Relaxed crystal structures

La2Co2Si2I (I4/mmm), relaxed in r2SCAN:
{"group": "I4/mmm", "cell": {"a": 3.971, "c": 20.096}, "sites": [["La", "4e", 0, 0, 0.3707], ["Co", "4d", 0, 0.5, 0.25], ["Si", "4e", 0, 0, 0.1948], ["I", "2a", 0, 0, 0]]}

La2Co2Si2I (P-4m2), relaxed in r2SCAN:
{"group": "P-4m2", "cell": {"a": 4.029, "c": 10.275}, "sites": [["La", "2g", 0, 0.5, 0.269], ["Si", "2g", 0, 0.5, 0.6075], ["Co", "1c", 0.5, 0.5, 0.5], ["Co", "1d", 0, 0, 0.5], ["I", "1a", 0, 0, 0]]}

La3Co4Si4I (I-4m2), relaxed in r2SCAN:
{"group": "I-4m2", "cell": {"a": 4.019, "c": 30.671}, "sites": [["La", "2a", 0, 0, 0], ["La", "4e", 0, 0, 0.34], ["Si", "4e", 0, 0, 0.4538], ["Si", "4e", 0, 0, 0.118], ["Co", "4f", 0, 0.5, 0.0816], ["Co", "4f", 0, 0.5, 0.9182], ["I", "2c", 0, 0.5, 0.25]]}

La3Co4Si2B2I (I-4m2), relaxed in r2SCAN:
{"group": "I-4m2", "cell": {"a": 3.761, "c": 31.695}, "sites": [["La", "2a", 0, 0, 0], ["La", "4e", 0, 0, 0.3383], ["B", "4e", 0, 0, 0.4447], ["Si", "4e", 0, 0, 0.1165], ["Co", "4f", 0, 0.5, 0.0776], ["Co", "4f", 0, 0.5, 0.9221], ["I", "2c", 0, 0.5, 0.25]]}

La3Fe4Si2B2I (I-4m2), relaxed in r2SCAN:
{"group": "I-4m2", "cell": {"a": 3.723, "c": 33.153}, "sites": [["La", "2a", 0, 0, 0], ["La", "4e", 0, 0, 0.3344], ["B", "4e", 0, 0, 0.448], ["Si", "4e", 0, 0, 0.121], ["Fe", "4f", 0, 0.5, 0.0782], ["Fe", "4f", 0, 0.5, 0.9217], ["I", "2c", 0, 0.5, 0.25]]}

La3Fe4Si2B2I (I-4m2), no spin, relaxed in r2SCAN:
{"group": "I-4m2", "cell": {"a": 3.878, "c": 30.629}, "sites": [["La", "2a", 0, 0, 0], ["La", "4e", 0, 0, 0.3405], ["B", "4e", 0, 0, 0.44], ["Si", "4e", 0, 0, 0.1134], ["Fe", "4f", 0, 0.5, 0.0768], ["Fe", "4f", 0, 0.5, 0.9227], ["I", "2c", 0, 0.5, 0.25]]}

La3Co4Si3BI (Imm2), relaxed in r2SCAN:
{"group": "Imm2", "cell": {"a": 3.836, "b": 3.837, "c": 31.839}, "sites": [["La", "2a", 0, 0, 0], ["La", "2a", 0, 0, 0.6574], ["La", "2a", 0, 0, 0.3325], ["B", "2a", 0, 0, 0.554], ["Si", "2a", 0, 0, 0.1135], ["Si", "2a", 0, 0, 0.4492], ["Si", "2a", 0, 0, 0.8765], ["Co", "2b", 0, 0.5, 0.0755], ["Co", "2b", 0, 0.5, 0.5758], ["Co", "2b", 0, 0.5, 0.9137], ["Co", "2b", 0, 0.5, 0.4139], ["I", "2b", 0, 0.5, 0.2448]]}

La3Co4Si2B2Br (P4/mmm), relaxed in r2SCAN:
{"group": "P4/mmm", "cell": {"a": 3.739, "c": 14.735}, "sites": [["La", "1a", 0, 0, 0], ["La", "2h", 0.5, 0.5, 0.3452], ["Si", "2h", 0.5, 0.5, 0.1081], ["Co", "4i", 0, 0.5, 0.1908], ["B", "2g", 0, 0, 0.2445], ["Br", "1b", 0, 0, 0.5]]}

La3Co4Si2B2Br (I-4m2), no spin, relaxed in r2SCAN:
{"group": "I-4m2", "cell": {"a": 3.757, "c": 30.584}, "sites": [["La", "2a", 0, 0, 0], ["La", "4e", 0, 0, 0.3352], ["Si", "4e", 0, 0, 0.4482], ["B", "4e", 0, 0, 0.1185], ["Co", "4f", 0, 0.5, 0.0909], ["Co", "4f", 0, 0.5, 0.9087], ["Br", "2c", 0, 0.5, 0.25]]}

La3Co4Si4Cl (I-4m2), relaxed in r2SCAN:
{"group": "I-4m2", "cell": {"a": 3.905, "c": 30.067}, "sites": [["La", "2a", 0, 0, 0], ["La", "4e", 0, 0, 0.3294], ["Si", "4e", 0, 0, 0.451], ["Si", "4e", 0, 0, 0.1256], ["Co", "4f", 0, 0.5, 0.0864], ["Co", "4f", 0, 0.5, 0.9135], ["Cl", "2c", 0, 0.5, 0.25]]}

La3Co4Si2B2Br (I-4m2), relaxed in r2SCAN:
{"group": "I-4m2", "cell": {"a": 3.741, "c": 30.934}, "sites": [["La", "2a", 0, 0, 0], ["La", "4e", 0, 0, 0.3335], ["B", "4e", 0, 0, 0.4434], ["Si", "4e", 0, 0, 0.1198], ["Co", "4f", 0, 0.5, 0.0798], ["Co", "4f", 0, 0.5, 0.9199], ["Br", "2c", 0, 0.5, 0.25]]}

La3Co4Si2B2Br (I-4m2), relaxed in PBEsol:
{"group": "I-4m2", "cell": {"a": 3.712, "c": 30.461}, "sites": [["La", "2a", 0, 0, 0], ["La", "4e", 0, 0, 0.3327], ["B", "4e", 0, 0, 0.4445], ["Si", "4e", 0, 0, 0.1207], ["Co", "4f", 0, 0.5, 0.0795], ["Co", "4f", 0, 0.5, 0.9201], ["Br", "2c", 0, 0.5, 0.25]]}

La3Co4Si2B2Br (P4/mmm), relaxed in r2SCAN:
{"group": "P4/mmm", "cell": {"a": 3.706, "c": 15.314}, "sites": [["La", "1a", 0, 0, 0], ["La", "2h", 0.5, 0.5, 0.3411], ["B", "2h", 0.5, 0.5, 0.1141], ["Co", "4i", 0, 0.5, 0.1623], ["Si", "2g", 0, 0, 0.2431], ["Br", "1b", 0, 0, 0.5]]}

La3Co4Si2B2Br (Amm2), relaxed in r2SCAN:
{"group": "Amm2", "cell": {"a": 3.724, "b": 3.72, "c": 30.739}, "sites": [["La", "2a", 0, 0, 0], ["La", "2b", 0.5, 0, 0.6698], ["La", "2b", 0.5, 0, 0.3317], ["B", "2b", 0.5, 0, 0.5569], ["B", "2b", 0.5, 0, 0.4431], ["Co", "2b", 0.5, 0, 0.0807], ["Co", "2b", 0.5, 0, 0.919], ["Co", "2a", 0, 0, 0.5805], ["Co", "2a", 0, 0, 0.4194], ["Si", "2a", 0, 0, 0.1208], ["Si", "2a", 0, 0, 0.879], ["Br", "2a", 0, 0, 0.2453]]}

La3Co4Si2B2Br (Amm2), relaxed in PBEsol:
{"group": "Amm2", "cell": {"a": 3.695, "b": 3.686, "c": 30.2}, "sites": [["La", "2a", 0, 0, 0], ["La", "2a", 0, 0, 0.3411], ["La", "2b", 0.5, 0, 0.6697], ["Co", "2a", 0, 0, 0.5887], ["Co", "2a", 0, 0, 0.7505], ["Co", "2b", 0.5, 0, 0.0892], ["Co", "2b", 0.5, 0, 0.2503], ["Si", "2b", 0.5, 0, 0.5475], ["Si", "2b", 0.5, 0, 0.7918], ["B", "2a", 0, 0, 0.1138], ["B", "2a", 0, 0, 0.2256], ["Br", "2b", 0.5, 0, 0.9142]]}
